Relaxed crystal structures

TiS (P63/mmc), relaxed in r2SCAN+rVV10:
{"group": "P6_3/mmc", "cell": {"a": 3.253, "c": 6.413}, "sites": [["Ti", "2a", 0, 0, 0], ["S", "2c", "1/3", "2/3", 0.25]]}

Ba2TiNbS6 (P-3m1), relaxed in r2SCAN+rVV10:
{"group": "P-3m1", "cell": {"a": 6.81, "c": 5.731}, "sites": [["Ba", "2d", "1/3", "2/3", 0.2495], ["Ti", "1a", 0, 0, 0], ["Nb", "1b", 0, 0, 0.5], ["S", "6i", 0.8313, 0.6626, 0.247]]}

Ba2TiTaS6 (P-3m1), relaxed in r2SCAN+rVV10:
{"group": "P-3m1", "cell": {"a": 6.811, "c": 5.729}, "sites": [["Ba", "2d", "1/3", "2/3", 0.25], ["Ti", "1a", 0, 0, 0], ["Ta", "1b", 0, 0, 0.5], ["S", "6i", 0.8317, 0.6634, 0.249]]}

Ba2TiWS6 (P-3m1), relaxed in r2SCAN+rVV10:
{"group": "P-3m1", "cell": {"a": 6.791, "c": 5.623}, "sites": [["Ba", "2d", "1/3", "2/3", 0.2541], ["Ti", "1a", 0, 0, 0], ["W", "1b", 0, 0, 0.5], ["S", "6i", 0.8314, 0.6628, 0.2535]]}

BaLaTi2S6 (P-6m2), relaxed in r2SCAN+rVV10:
{"group": "P-6m2", "cell": {"a": 6.627, "c": 5.571}, "sites": [["Ba", "1c", "1/3", "2/3", 0], ["La", "1f", "2/3", "1/3", 0.5], ["Ti", "2g", 0, 0, 0.247], ["S", "3j", 0.8253, 0.1747, 0], ["S", "3k", 0.1707, 0.8293, 0.5]]}
